Relaxed structures from a DFT study of Mo (Im-3m); in shear on (110) along [1-11]

They can include metastable forms, forms that only their symmetry keeps from distorting, and reference structures, such as a clean host or a free molecule. Many lattices were held, and may come from another functional.

The crystal (Mo), relaxed in r2SCAN with its shear strain held at 1.4% and its other strains free:
{"group": "P-1", "cell": {"a": 2.716, "b": 2.729, "c": 2.729, "alpha": 109.47, "beta": 109.65, "gamma": 108.87}, "sites": [["Mo", "1a", 0, 0, 0]]}

The crystal (Mo), relaxed in r2SCAN with its shear strain held at 3.5% and its other strains free:
{"group": "P-1", "cell": {"a": 2.698, "b": 2.727, "c": 2.73, "alpha": 109.45, "beta": 109.93, "gamma": 107.94}, "sites": [["Mo", "1a", 0, 0, 0]]}

The crystal (Mo), relaxed in r2SCAN with its shear strain held at 7% and its other strains free:
{"group": "P-1", "cell": {"a": 2.673, "b": 2.718, "c": 2.73, "alpha": 109.37, "beta": 110.39, "gamma": 106.3}, "sites": [["Mo", "1a", 0, 0, 0]]}

The crystal (Mo), relaxed in r2SCAN with its shear strain held at 10.5% and its other strains free:
{"group": "P-1", "cell": {"a": 2.654, "b": 2.706, "c": 2.732, "alpha": 109.25, "beta": 110.87, "gamma": 104.59}, "sites": [["Mo", "1a", 0, 0, 0]]}

The crystal (Mo), relaxed in r2SCAN with its shear strain held at 14% and its other strains free:
{"group": "P-1", "cell": {"a": 2.643, "b": 2.692, "c": 2.734, "alpha": 109.09, "beta": 111.37, "gamma": 102.83}, "sites": [["Mo", "1a", 0, 0, 0]]}

The crystal (Mo), relaxed in r2SCAN with its shear strain held at 17.5% and its other strains free:
{"group": "P-1", "cell": {"a": 2.636, "b": 2.678, "c": 2.734, "alpha": 108.95, "beta": 111.85, "gamma": 101.04}, "sites": [["Mo", "1a", 0, 0, 0]]}

The crystal (Mo), relaxed in r2SCAN with its shear strain held at 21% and its other strains free:
{"group": "P-1", "cell": {"a": 2.634, "b": 2.666, "c": 2.735, "alpha": 109.02, "beta": 112.29, "gamma": 99.16}, "sites": [["Mo", "1a", 0, 0, 0]]}

The crystal (Mo), relaxed in r2SCAN with its shear strain held at 24.5% and its other strains free:
{"group": "P-1", "cell": {"a": 2.634, "b": 2.657, "c": 2.743, "alpha": 109.54, "beta": 112.79, "gamma": 97.07}, "sites": [["Mo", "1a", 0, 0, 0]]}

The crystal (Mo), relaxed in r2SCAN with its shear strain held at 18.76% and its other strains free:
{"group": "P-1", "cell": {"a": 2.635, "b": 2.673, "c": 2.735, "alpha": 108.96, "beta": 112.02, "gamma": 100.37}, "sites": [["Mo", "1a", 0, 0, 0]]}

The crystal (Mo), relaxed in PBEsol with its shear strain held at 1.4% and its other strains free:
{"group": "P-1", "cell": {"a": 2.698, "b": 2.711, "c": 2.711, "alpha": 109.47, "beta": 108.87, "gamma": 109.67}, "sites": [["Mo", "1a", 0, 0, 0]]}

The crystal (Mo), relaxed in PBEsol with its shear strain held at 3.5% and its other strains free:
{"group": "P-1", "cell": {"a": 2.68, "b": 2.71, "c": 2.711, "alpha": 109.45, "beta": 109.95, "gamma": 107.95}, "sites": [["Mo", "1a", 0, 0, 0]]}

The crystal (Mo), relaxed in PBEsol with its shear strain held at 7% and its other strains free:
{"group": "P-1", "cell": {"a": 2.656, "b": 2.702, "c": 2.712, "alpha": 109.39, "beta": 110.45, "gamma": 106.3}, "sites": [["Mo", "1a", 0, 0, 0]]}

The crystal (Mo), relaxed in PBEsol with its shear strain held at 10.5% and its other strains free:
{"group": "P-1", "cell": {"a": 2.638, "b": 2.691, "c": 2.714, "alpha": 109.3, "beta": 110.96, "gamma": 104.59}, "sites": [["Mo", "1a", 0, 0, 0]]}

The crystal (Mo), relaxed in PBEsol with its shear strain held at 14% and its other strains free:
{"group": "P-1", "cell": {"a": 2.627, "b": 2.678, "c": 2.716, "alpha": 109.17, "beta": 111.48, "gamma": 102.82}, "sites": [["Mo", "1a", 0, 0, 0]]}

The crystal (Mo), relaxed in PBEsol with its shear strain held at 17.5% and its other strains free:
{"group": "P-1", "cell": {"a": 2.621, "b": 2.663, "c": 2.718, "alpha": 109.08, "beta": 112.04, "gamma": 100.99}, "sites": [["Mo", "1a", 0, 0, 0]]}

The crystal (Mo), relaxed in PBEsol with its shear strain held at 21% and its other strains free:
{"group": "P-1", "cell": {"a": 2.62, "b": 2.652, "c": 2.721, "alpha": 109.23, "beta": 112.6, "gamma": 99.07}, "sites": [["Mo", "1a", 0, 0, 0]]}

The crystal (Mo), relaxed in PBEsol with its shear strain held at 24.5% and its other strains free:
{"group": "P-1", "cell": {"a": 2.621, "b": 2.644, "c": 2.727, "alpha": 109.76, "beta": 113.16, "gamma": 96.98}, "sites": [["Mo", "1a", 0, 0, 0]]}

The crystal (Mo), relaxed in PBEsol with its shear strain held at 19.11% and its other strains free:
{"group": "P-1", "cell": {"a": 2.62, "b": 2.658, "c": 2.719, "alpha": 109.13, "beta": 112.3, "gamma": 100.11}, "sites": [["Mo", "1a", 0, 0, 0]]}

The crystal (Mo), relaxed in RPBE with its shear strain held at 1.4% and its other strains free:
{"group": "P-1", "cell": {"a": 2.737, "b": 2.75, "c": 2.75, "alpha": 109.47, "beta": 109.66, "gamma": 108.87}, "sites": [["Mo", "1a", 0, 0, 0]]}

The crystal (Mo), relaxed in RPBE with its shear strain held at 3.5% and its other strains free:
{"group": "P-1", "cell": {"a": 2.719, "b": 2.748, "c": 2.75, "alpha": 109.45, "beta": 109.95, "gamma": 107.94}, "sites": [["Mo", "1a", 0, 0, 0]]}

The crystal (Mo), relaxed in RPBE with its shear strain held at 7% and its other strains free:
{"group": "P-1", "cell": {"a": 2.695, "b": 2.741, "c": 2.751, "alpha": 109.39, "beta": 110.44, "gamma": 106.31}, "sites": [["Mo", "1a", 0, 0, 0]]}

The crystal (Mo), relaxed in RPBE with its shear strain held at 10.5% and its other strains free:
{"group": "P-1", "cell": {"a": 2.676, "b": 2.729, "c": 2.754, "alpha": 109.29, "beta": 110.95, "gamma": 104.59}, "sites": [["Mo", "1a", 0, 0, 0]]}

The crystal (Mo), relaxed in RPBE with its shear strain held at 14% and its other strains free:
{"group": "P-1", "cell": {"a": 2.665, "b": 2.716, "c": 2.756, "alpha": 109.17, "beta": 111.48, "gamma": 102.82}, "sites": [["Mo", "1a", 0, 0, 0]]}

The crystal (Mo), relaxed in RPBE with its shear strain held at 17.5% and its other strains free:
{"group": "P-1", "cell": {"a": 2.66, "b": 2.702, "c": 2.757, "alpha": 109.08, "beta": 112.01, "gamma": 101.0}, "sites": [["Mo", "1a", 0, 0, 0]]}

The crystal (Mo), relaxed in RPBE with its shear strain held at 21% and its other strains free:
{"group": "P-1", "cell": {"a": 2.658, "b": 2.691, "c": 2.76, "alpha": 109.23, "beta": 112.55, "gamma": 99.08}, "sites": [["Mo", "1a", 0, 0, 0]]}

The crystal (Mo), relaxed in RPBE with its shear strain held at 24.5% and its other strains free:
{"group": "P-1", "cell": {"a": 2.66, "b": 2.683, "c": 2.766, "alpha": 109.74, "beta": 113.08, "gamma": 97.0}, "sites": [["Mo", "1a", 0, 0, 0]]}

The crystal (Mo), relaxed in RPBE with its shear strain held at 18.97% and its other strains free:
{"group": "P-1", "cell": {"a": 2.658, "b": 2.697, "c": 2.759, "alpha": 109.13, "beta": 112.25, "gamma": 100.2}, "sites": [["Mo", "1a", 0, 0, 0]]}
